Relaxed surfaces of Hf3B4In2 (P-6m2)

Miller indices refer to the conventional cell with roughly a = 3.2 Å, c = 14.8 Å. A slab's termination, or an adsorbate's site, needn't be the most stable one. Unless it was free, the lattice is the bulk crystal's, which may come from another functional.

A (0001) slab (4 B, 3 Hf and 2 In atoms), relaxed in r2SCAN:
9
Lattice="3.1801 0 0 -1.59 2.754 0 0 0 26.8033" pbc="T T F"
In 0 1.836 7.494
Hf 0 0 10.008
B 1.59 0.918 11.664
B 0 1.836 11.668
Hf 0 0 13.402
B 1.59 0.918 15.14
B 0 1.836 15.135
Hf 0 0 16.795
In 0 1.836 19.309

A (11-20) slab (28 B, 21 Hf and 14 In atoms), relaxed in r2SCAN:
63
Lattice="5.508 0 0 0 14.6385 0 0 0 24.5402" pbc="T T F"
In 1.745 5.857 7.296
In 1.745 8.781 7.296
Hf 0.045 3.134 7.409
Hf 0.045 11.504 7.409
Hf 0.025 0 7.511
B 1.876 1.702 7.581
B 3.668 1.711 7.572
B 1.876 12.937 7.581
B 3.668 12.928 7.572
In 4.527 5.859 8.786
In 4.527 8.779 8.786
Hf 2.759 3.38 9.03
Hf 2.759 11.259 9.03
Hf 2.768 0 9.081
B 0.927 1.724 9.126
B 4.603 1.714 9.113
B 0.927 12.915 9.126
B 4.603 12.925 9.113
In 1.835 5.904 10.604
In 1.835 8.734 10.604
Hf 0.006 0 10.711
B 1.841 1.754 10.692
B 3.681 1.763 10.69
Hf 0.004 3.404 10.661
Hf 0.004 11.234 10.661
B 1.841 12.884 10.692
B 3.681 12.876 10.69
Hf 2.76 0 12.27
B 0.93 1.769 12.27
B 4.591 1.758 12.27
Hf 2.762 3.434 12.27
In 4.586 5.907 12.27
In 4.586 8.732 12.27
Hf 2.762 11.204 12.27
B 0.93 12.869 12.27
B 4.591 12.88 12.27
Hf 0.006 0 13.829
B 1.841 1.754 13.848
B 1.841 12.884 13.848
B 3.681 1.763 13.85
Hf 0.004 3.404 13.879
In 1.835 5.904 13.936
In 1.835 8.734 13.936
Hf 0.004 11.234 13.879
B 3.681 12.876 13.85
B 0.927 1.724 15.414
B 4.603 1.714 15.427
B 0.927 12.915 15.414
B 4.603 12.925 15.427
Hf 2.768 0 15.459
Hf 2.759 3.38 15.51
Hf 2.759 11.259 15.51
In 4.527 5.859 15.754
In 4.527 8.779 15.754
Hf 0.025 0 17.029
B 1.876 1.702 16.96
B 3.668 1.711 16.968
B 1.876 12.937 16.96
B 3.668 12.928 16.968
Hf 0.045 3.134 17.131
Hf 0.045 11.504 17.131
In 1.745 5.857 17.244
In 1.745 8.781 17.244

A (10-12) slab (16 B, 12 Hf and 8 In atoms), relaxed in r2SCAN with the first 13 atoms held:
36
Lattice="3.1801 0 0 0 15.6404 0 0 0 25.486" pbc="T T F"
B 1.59 0.013 11.208
Hf 0 13.701 11.454
B 1.59 11.757 11.704
In 0 4.23 11.814
B 0 11.425 12.56
Hf 0 1.252 12.655
In 0 6.884 12.813
Hf 1.59 9.539 12.831
B 1.59 14.998 12.923
B 0 14.683 13.786
Hf 1.59 12.731 14.032
B 0 10.787 14.281
In 1.59 3.261 14.392
Hf 0 2.905 7.433
B 1.59 1.306 7.906
B 0 0.902 8.627
In 1.59 5.173 8.834
Hf 1.59 14.614 8.928
B 0 12.783 9.228
In 1.59 7.889 9.889
B 1.59 12.38 9.918
Hf 1.59 2.231 10.105
B 0 0.309 10.342
Hf 0 10.548 10.289
B 1.59 10.453 15.143
Hf 1.59 0.234 15.28
Hf 0 8.551 15.377
In 1.59 5.91 15.544
B 0 14.019 15.586
B 1.59 13.592 16.268
Hf 0 11.783 16.569
B 1.59 9.837 16.869
In 0 2.356 17.105
B 0 9.399 17.576
Hf 1.59 7.778 18.067
In 0 5.068 18.217

A (20-25) slab (36 B, 27 Hf and 18 In atoms), relaxed in r2SCAN with the first 31 atoms held:
81
Lattice="3.1801 0 0 1.59 32.3535 0 0 0 27.0499" pbc="T T F"
B 3.18 15.595 11.354
In 1.59 23.106 11.844
In 3.18 3.778 11.883
B 1.59 27.653 11.953
Hf 3.18 25.751 12.074
B 1.59 15.212 12.189
Hf 3.18 13.246 12.279
B 1.59 11.289 12.373
Hf 3.18 0.742 12.484
B 3.18 31.185 12.6
In 3.18 6.343 13.09
In 3.18 19.368 13.129
B 3.18 10.89 13.199
Hf 1.59 8.988 13.32
B 1.59 30.803 13.435
Hf 3.18 28.837 13.525
B 1.59 26.88 13.619
Hf 3.18 16.332 13.73
B 1.59 14.422 13.846
In 3.18 21.934 14.336
In 1.59 2.605 14.375
B 3.18 26.481 14.446
Hf 1.59 24.579 14.566
B 3.18 14.04 14.681
Hf 1.59 12.074 14.771
B 3.18 10.117 14.865
Hf 3.18 31.923 14.976
B 1.59 30.013 15.093
In 1.59 5.171 15.582
In 1.59 18.196 15.621
B 1.59 9.718 15.692
Hf 3.18 2.793 7.432
B 1.59 1.157 7.764
In 3.18 21.598 8.059
B 3.18 0.69 8.451
Hf 3.18 31.109 8.6
Hf 3.18 18.526 8.694
B 1.59 29.276 8.782
In 1.59 4.947 9.003
B 1.59 16.836 9.003
In 3.18 24.37 9.052
B 3.18 28.826 9.438
Hf 1.59 26.976 9.615
B 3.18 16.362 9.674
Hf 1.59 14.381 9.828
Hf 1.59 1.906 10.019
B 3.18 12.527 9.985
B 1.59 32.318 10.118
In 1.59 7.572 10.278
B 1.59 12.066 10.638
In 1.59 20.49 10.593
Hf 3.18 10.206 10.863
B 3.18 31.943 10.942
B 3.18 28.049 11.144
Hf 1.59 30 11.099
Hf 1.59 17.509 11.282
Hf 3.18 7.802 15.76
B 3.18 29.613 15.9
Hf 1.59 27.661 15.957
B 3.18 25.722 16.119
Hf 1.59 15.11 16.268
B 3.18 13.231 16.422
B 1.59 25.319 16.936
In 1.59 20.771 16.963
Hf 3.18 23.403 17.04
In 3.18 1.419 17.055
B 1.59 12.752 17.069
Hf 3.18 10.92 17.22
B 1.59 8.951 17.363
Hf 1.59 30.669 17.403
B 3.18 28.833 17.636
B 3.18 8.45 18.024
In 3.18 4.091 18.234
In 3.18 17.108 18.234
Hf 1.59 6.776 18.341
B 1.59 28.371 18.277
Hf 3.18 26.53 18.46
B 1.59 24.583 18.606
B 3.18 24.092 19.288
In 3.18 19.733 19.561
Hf 1.59 22.45 19.661

A (11-21) slab (28 B, 21 Hf and 14 In atoms), relaxed in r2SCAN with the first 25 atoms held:
63
Lattice="5.508 0 0 2.754 14.7246 0 0 0 25.796" pbc="T T F"
B 3.672 12.479 10.842
B 7.344 12.488 10.843
Hf 5.508 14.209 11.03
B 0.918 1.215 11.218
B 4.59 1.206 11.217
Hf 2.754 2.875 11.398
In 4.59 5.352 11.667
In 4.59 8.171 11.973
Hf 2.754 10.648 12.242
B 4.59 12.317 12.423
B 6.426 12.307 12.422
Hf 2.754 14.038 12.61
B 1.836 1.034 12.797
B 3.672 1.044 12.798
Hf 5.508 2.703 12.979
In 1.836 5.18 13.248
In 1.836 7.999 13.554
Hf 5.508 10.476 13.823
B 3.672 12.136 14.003
B 7.344 12.145 14.004
Hf 5.508 13.866 14.191
B 0.918 0.872 14.379
B 4.59 0.863 14.378
Hf 2.754 2.532 14.559
In 4.59 5.009 14.828
Hf 5.483 11.461 7.473
B 7.369 12.819 7.744
B 3.657 12.843 7.755
Hf 5.517 14.562 7.875
B 0.905 1.544 8.119
B 4.616 1.527 8.124
Hf 2.783 2.971 8.128
In 4.505 5.701 8.359
In 4.621 8.604 8.566
Hf 2.759 11.052 9.058
B 4.591 12.692 9.29
B 6.425 12.686 9.287
Hf 2.755 14.389 9.418
B 1.84 1.362 9.654
B 3.67 1.373 9.664
Hf 5.505 3.024 9.766
In 1.787 5.472 9.828
In 1.803 8.336 10.185
Hf 5.522 10.84 10.64
In 4.675 7.905 15.179
Hf 2.756 10.327 15.447
B 4.597 11.974 15.569
B 6.421 11.961 15.564
Hf 2.756 13.671 15.8
B 1.84 0.658 15.94
B 3.667 0.671 15.933
Hf 5.505 2.286 16.192
In 1.684 4.76 16.819
In 2.105 7.712 16.876
Hf 5.518 10.32 17.117
B 3.663 11.795 17.093
B 7.37 11.793 17.094
Hf 5.516 13.492 17.353
B 0.896 0.485 17.474
B 4.61 0.473 17.465
Hf 2.765 1.875 17.791
In 4.388 4.419 18.18
In 5.032 7.215 18.206

A (21-33) slab (44 B, 33 Hf and 22 In atoms), relaxed in r2SCAN with the first 36 atoms held:
99
Lattice="8.4136 0 0 0.601 14.9678 0 0 0 25.961" pbc="T T F"
B 8.414 0.689 11.043
B 4.207 12.116 10.998
Hf 2.404 13.882 11.019
In 1.202 7.821 11.146
Hf 7.813 10.33 11.326
B 6.01 12.035 11.335
In 6.611 4.831 11.572
B 3.606 0.535 11.72
Hf 1.803 2.249 11.731
B 1.202 11.899 12.016
Hf 7.813 13.665 12.037
B 5.409 0.472 12.061
In 6.611 7.604 12.164
Hf 4.808 10.113 12.344
B 3.005 11.818 12.353
In 3.606 4.614 12.59
B 0.601 0.318 12.738
Hf 7.212 2.032 12.749
B 6.611 11.682 13.034
B 2.404 0.255 13.079
Hf 4.808 13.448 13.055
In 3.606 7.386 13.182
Hf 1.803 9.895 13.362
B 8.414 11.601 13.371
In 0.601 4.396 13.608
B 6.01 0.101 13.756
Hf 4.207 1.815 13.767
B 7.813 0.037 14.097
B 3.606 11.465 14.052
Hf 1.803 13.23 14.073
In 0.601 7.169 14.2
Hf 7.212 9.678 14.38
B 5.409 11.383 14.389
In 6.01 4.179 14.626
Hf 1.202 1.598 14.785
B 3.606 14.851 14.774
In 2.129 5.76 7.479
Hf 5.46 2.773 7.565
B 7.304 1.465 7.818
In 1.645 8.614 7.853
B 0.592 1.292 8.062
Hf 3.015 14.567 8.059
B 4.884 12.813 8.184
In 7.33 5.467 8.3
Hf 8.41 11.199 8.284
B 6.561 12.686 8.35
Hf 2.427 2.788 8.564
B 4.209 1.2 8.742
In 7.14 8.354 8.834
B 1.799 12.61 8.996
Hf 8.414 14.319 8.974
B 6.023 1.112 9.058
B 3.593 12.468 9.243
Hf 5.43 10.835 9.315
In 4.382 5.145 9.375
B 1.212 0.949 9.71
Hf 7.836 2.692 9.696
In 4.131 8.06 9.659
B 3.007 0.91 10.033
B 7.216 12.339 10.012
Hf 5.42 14.132 10.031
Hf 2.373 10.579 10.266
B 0.603 12.287 10.336
In 1.244 5.035 10.469
B 6.618 0.758 10.709
Hf 4.815 2.464 10.718
B 0.596 11.25 15.063
Hf 7.203 13.017 15.07
B 5.411 14.792 15.1
In 5.966 6.964 15.337
Hf 4.203 9.443 15.402
B 2.398 11.16 15.398
In 2.917 3.971 15.806
B 0.603 14.601 15.764
Hf 6.628 1.351 15.851
B 6.009 11.039 16.076
Hf 4.196 12.772 16.073
B 2.408 14.565 16.088
Hf 1.183 9.248 16.423
B 7.806 10.975 16.393
In 2.993 6.777 16.594
Hf 3.614 1.102 16.822
In 8.431 3.64 16.889
B 6.024 14.428 16.862
B 2.995 10.833 17.059
Hf 1.211 12.576 17.126
B 7.824 14.294 17.107
B 4.815 10.729 17.347
In 8.349 6.489 17.387
Hf 6.593 9.152 17.552
Hf 0.609 0.692 17.808
In 5.388 3.628 17.807
B 3.058 14.206 17.754
B 4.743 14.052 17.936
B 8.431 10.64 18.05
Hf 6.613 12.34 18.053
B 1.718 10.463 18.302
In 5.392 6.476 18.527
Hf 3.637 9.2 18.555

A (21-33) slab (44 B, 33 Hf and 22 In atoms), relaxed in r2SCAN with the first 39 atoms held:
99
Lattice="8.4136 0 0 0.601 14.9678 0 0 0 26.6417" pbc="T T F"
Hf 2.404 10.547 11.178
B 0.601 12.252 11.187
In 1.202 5.048 11.424
B 6.611 0.752 11.572
Hf 4.808 2.466 11.583
B 8.414 0.689 11.913
B 4.207 12.116 11.868
Hf 2.404 13.882 11.889
In 1.202 7.821 12.016
Hf 7.813 10.33 12.196
B 6.01 12.035 12.205
In 6.611 4.831 12.442
B 3.606 0.535 12.59
Hf 1.803 2.249 12.601
B 5.409 0.472 12.931
B 1.202 11.899 12.886
Hf 7.813 13.665 12.908
In 6.611 7.604 13.034
Hf 4.808 10.113 13.214
B 3.005 11.818 13.223
In 3.606 4.614 13.46
B 0.601 0.318 13.608
Hf 7.212 2.032 13.619
B 2.404 0.255 13.949
B 6.611 11.682 13.904
Hf 4.808 13.448 13.926
In 3.606 7.386 14.052
Hf 1.803 9.895 14.232
B 8.414 11.601 14.241
In 0.601 4.396 14.478
B 6.01 0.101 14.626
Hf 4.207 1.815 14.637
B 3.606 11.465 14.922
Hf 1.803 13.23 14.944
B 7.813 0.037 14.967
In 0.601 7.169 15.07
Hf 7.212 9.678 15.25
B 5.409 11.383 15.259
In 6.01 4.179 15.496
Hf 8.469 2.989 7.443
B 1.902 1.671 7.682
B 3.595 1.5 7.92
Hf 6.024 14.765 7.922
B 7.886 13.021 8.034
In 1.654 5.663 8.221
Hf 2.949 11.429 8.167
B 1.159 12.907 8.215
Hf 5.445 2.943 8.454
B 7.222 1.396 8.601
In 1.823 8.534 8.739
B 4.803 12.8 8.848
Hf 3.004 14.526 8.837
B 0.617 1.315 8.915
In 7.109 5.437 8.903
B 6.599 12.666 9.098
Hf 8.439 11.044 9.167
B 4.218 1.148 9.57
Hf 2.424 2.898 9.56
In 7.151 8.25 9.691
B 6.016 1.103 9.894
B 1.801 12.558 9.881
Hf 8.426 14.341 9.887
In 4.264 5.278 10.112
Hf 5.386 10.809 10.157
B 3.606 12.505 10.196
B 1.21 0.971 10.568
Hf 7.815 2.693 10.565
In 4.183 8.058 10.783
B 3.01 0.902 10.908
B 7.212 12.327 10.863
Hf 5.416 14.093 10.891
B 3.607 14.823 15.635
Hf 1.213 1.56 15.71
B 0.602 11.251 15.94
Hf 7.203 12.971 15.928
B 5.416 14.782 15.945
In 6.092 7.022 16.197
B 2.403 11.186 16.246
Hf 4.195 9.457 16.267
Hf 6.611 1.31 16.716
B 0.622 14.64 16.73
In 2.889 3.855 16.773
B 6.011 11.031 16.932
Hf 4.22 12.784 16.984
B 2.415 14.505 16.975
In 3.055 6.727 17.236
B 7.816 10.903 17.226
Hf 1.202 9.36 17.385
B 6.067 14.378 17.593
Hf 3.668 0.905 17.717
In 8.3 3.812 17.746
B 7.746 14.243 17.787
B 3.03 10.846 17.901
Hf 1.212 12.547 17.915
B 4.727 10.664 18.14
In 8.594 6.703 18.337
Hf 6.593 9.284 18.385
In 5.275 3.348 18.638
In 5.782 6.133 19.116

A (10-13) slab (20 B, 15 Hf and 10 In atoms), relaxed in r2SCAN with the first 16 atoms held:
45
Lattice="3.1801 0 0 1.59 16.8091 0 0 0 26.4333" pbc="T T F"
B 1.59 14.715 11.051
In 3.18 5.804 11.292
Hf 1.59 8.425 11.717
B 3.18 10.33 11.738
In 1.59 1.981 12.297
B 1.59 13.805 12.645
Hf 3.18 15.718 12.671
B 3.18 9.435 13.342
Hf 1.59 11.394 13.393
B 3.18 13.362 13.449
In 1.59 4.45 13.69
Hf 3.18 7.071 14.115
B 1.59 8.976 14.137
In 3.18 0.627 14.695
B 3.18 12.451 15.044
Hf 1.59 14.364 15.069
In 1.59 4.59 7.414
Hf 1.59 1.471 7.822
B 1.59 16.571 7.998
In 1.59 7.295 8.6
Hf 1.59 14.062 8.641
B 3.18 16.04 8.631
B 3.18 12.214 8.694
Hf 3.18 9.854 9.349
B 1.59 11.717 9.315
In 3.18 3.291 9.847
B 3.18 15.147 10.245
Hf 3.18 0.261 10.31
B 1.59 10.795 10.959
Hf 3.18 12.75 11.059
B 1.59 8.097 15.748
Hf 3.18 10.041 15.731
B 1.59 11.991 15.819
In 3.179 3.095 16.2
Hf 1.59 5.716 16.484
B 3.18 7.632 16.532
In 3.18 16.063 17.297
Hf 3.18 12.933 17.399
B 1.59 11.082 17.49
B 3.18 6.762 18.142
Hf 1.59 8.724 18.142
B 3.18 10.575 18.096
In 1.59 1.848 18.698
B 1.59 6.216 18.776
Hf 3.18 4.541 19.01

A (21-32) slab (40 B, 30 Hf and 20 In atoms), relaxed in r2SCAN with the first 31 atoms held:
90
Lattice="8.4136 0 0 -2.4039 14.7857 0 0 0 25.3757" pbc="T T F"
B 3.005 1.186 11.044
Hf 2.404 14.2 11.142
B 4.207 12.437 11.242
In 1.202 5.354 11.286
Hf 4.808 2.79 11.622
B 6.01 12.378 11.584
B 6.611 1.079 11.729
In 1.202 8.161 11.685
Hf -0.601 10.677 11.692
B 0 1.039 12.074
Hf -0.601 14.053 12.173
In 6.611 5.208 12.317
B 1.202 12.29 12.272
B 3.005 12.232 12.615
Hf 1.803 2.643 12.653
In 6.611 8.015 12.716
Hf 4.808 10.53 12.723
B 3.606 0.932 12.76
B 5.409 0.893 13.105
Hf 4.808 13.906 13.203
In 3.606 5.061 13.347
B -1.803 12.143 13.303
B 0 12.085 13.645
Hf 7.212 2.497 13.683
In 3.606 7.868 13.746
B 0.601 0.786 13.79
Hf 1.803 10.384 13.754
B 2.404 0.746 14.135
Hf 1.803 13.76 14.234
B 3.606 11.997 14.333
In 0.601 4.915 14.378
Hf 0.064 3.041 7.464
B 1.903 1.725 7.783
B 3.596 1.579 8.029
In 1.651 5.75 8.08
Hf 3.017 14.672 8.148
B 4.896 12.924 8.393
Hf 5.446 3.064 8.469
In 1.724 8.641 8.483
Hf 0.006 11.325 8.607
B -1.844 12.82 8.566
B 7.224 1.522 8.717
In 7.082 5.615 8.726
B 0.617 1.457 9.034
Hf 0.002 14.487 9.079
B 1.804 12.783 9.21
In -1.269 8.511 9.263
B 3.599 12.659 9.467
Hf 2.418 3.083 9.572
B 4.216 1.348 9.699
Hf 5.438 11.034 9.659
B 6.015 1.322 10.029
In 4.253 5.506 9.959
Hf 5.422 14.377 10.142
B -1.195 12.591 10.243
In 4.194 8.323 10.438
Hf 7.812 2.946 10.591
Hf 2.374 10.841 10.614
B 0.603 12.559 10.572
B 1.207 1.229 10.711
B 5.405 11.932 14.663
B 6.014 0.612 14.811
Hf 4.218 2.314 14.765
Hf -1.2 10.216 14.783
In 0.554 7.74 14.888
B 7.817 0.589 15.126
Hf -1.209 13.576 15.227
B 0.603 11.857 15.357
In 5.958 4.708 15.62
B 2.401 11.811 15.676
Hf 1.192 2.163 15.783
Hf 4.189 10.087 15.822
B 3.023 0.506 15.916
In 5.996 7.595 16.115
B 4.824 0.396 16.172
B 6.002 11.713 16.348
Hf 4.217 13.467 16.295
In 2.981 4.587 16.558
B -0.598 11.628 16.644
B 0.053 0.321 16.799
Hf 6.684 1.842 16.791
B 1.728 0.199 16.991
In 2.938 7.432 16.959
Hf 1.189 10.074 16.96
Hf 1.216 13.291 17.24
B 3.026 11.591 17.351
In -0.018 4.563 17.601
B 4.724 11.435 17.605
Hf 6.639 10.167 17.936
In -0.003 7.458 18.101

A (11-22) slab (28 B, 21 Hf and 14 In atoms), relaxed in r2SCAN with the first 25 atoms held:
63
Lattice="5.508 0 0 0 14.9799 0 0 0 25.7706" pbc="T T F"
In 4.59 4.754 11.031
B 1.836 11.938 10.964
B 3.672 11.929 10.962
Hf 0 13.63 11.331
In 4.59 7.525 11.632
B 1.836 0.342 11.699
B 3.672 0.351 11.701
Hf 0 1.982 12.055
Hf 2.754 9.96 12.161
B 0.918 11.591 12.516
B 4.59 11.6 12.518
In 1.836 4.417 12.584
Hf 2.754 13.292 12.885
In 1.836 7.188 13.186
B 0.918 0.013 13.255
B 4.59 0.004 13.253
Hf 2.754 1.645 13.609
Hf 0 9.622 13.715
In 4.59 4.079 14.138
B 1.836 11.263 14.072
B 3.672 11.254 14.07
Hf 0 12.955 14.439
In 4.59 6.85 14.74
B 1.836 14.647 14.807
B 3.672 14.656 14.809
Hf 5.481 11.317 7.485
B 1.856 12.636 7.916
B 3.652 12.646 7.926
In 4.986 5.648 7.999
In 4.513 8.443 8.221
Hf 0.003 14.355 8.232
B 1.855 1.023 8.665
B 3.66 1.023 8.665
Hf 0.001 2.503 8.807
Hf 2.749 10.731 9.029
In 2.065 4.988 9.281
B 0.913 12.322 9.431
B 4.588 12.328 9.436
In 1.747 7.903 9.686
Hf 2.751 14 9.747
B 0.912 0.699 10.169
B 4.595 0.684 10.165
Hf 2.758 2.306 10.464
Hf 0.012 10.342 10.581
Hf 0.012 1.262 15.189
Hf 2.758 9.299 15.306
B 0.912 10.905 15.602
B 4.595 10.92 15.605
Hf 2.751 12.584 16.023
In 1.747 3.701 16.085
B 0.913 14.262 16.339
B 4.588 14.257 16.334
In 2.065 6.617 16.489
Hf 2.749 0.873 16.741
Hf 0.001 9.102 16.964
B 1.855 10.582 17.105
B 3.66 10.582 17.105
In 4.513 3.161 17.55
Hf 0.003 12.229 17.538
In 4.986 5.956 17.771
B 3.652 13.938 17.844
B 1.856 13.948 17.854
Hf 5.481 0.287 18.285

A (11-21) slab (28 B, 21 Hf and 14 In atoms), relaxed in r2SCAN:
63
Lattice="5.508 0 0 2.754 14.7246 0 0 0 25.7589" pbc="T T F"
In 7.08 9.058 7.443
Hf 5.512 11.602 7.637
B 3.669 12.981 8.012
B 7.387 12.972 8.005
Hf 5.539 14.671 8.17
B 0.924 1.619 8.448
B 4.638 1.613 8.452
Hf 2.794 3.051 8.463
In 4.492 5.719 8.644
In 4.442 8.648 8.585
Hf 2.785 11.134 9.246
B 4.615 12.76 9.534
B 6.443 12.753 9.532
Hf 2.776 14.462 9.722
B 1.86 1.424 9.979
B 3.69 1.435 9.989
Hf 5.525 3.079 10.105
In 1.786 5.512 10.167
In 1.892 8.351 10.511
Hf 5.536 10.862 10.819
B 3.699 12.5 11.086
B 7.359 12.506 11.084
Hf 5.529 14.243 11.335
B 0.94 1.269 11.546
B 4.608 1.262 11.548
Hf 2.776 2.893 11.73
In 4.603 5.379 11.963
In 4.609 8.189 12.149
Hf 2.78 10.632 12.427
B 4.606 12.291 12.646
B 6.452 12.28 12.644
Hf 2.773 14.038 12.879
B 1.852 1.06 13.113
B 3.698 1.071 13.115
Hf 5.534 2.719 13.332
In 1.855 5.162 13.61
In 1.849 7.972 13.796
Hf 5.53 10.458 14.029
B 3.694 12.082 14.213
B 7.362 12.089 14.211
Hf 5.529 13.833 14.424
B 4.605 0.845 14.675
B 0.945 0.851 14.673
Hf 2.782 2.489 14.94
In 4.646 5 15.248
In 4.54 7.839 15.592
Hf 2.771 10.272 15.654
B 4.614 11.927 15.78
B 6.444 11.916 15.77
Hf 2.776 13.614 16.037
B 1.861 0.59 16.225
B 3.689 0.598 16.227
Hf 5.539 2.217 16.513
In 1.738 7.632 17.115
In 1.688 4.703 17.174
Hf 5.548 10.3 17.296
B 3.678 11.731 17.311
B 7.392 11.738 17.307
Hf 5.539 13.404 17.589
B 0.915 0.37 17.747
B 4.633 0.379 17.753
Hf 2.758 1.749 18.121
In 4.326 4.293 18.316
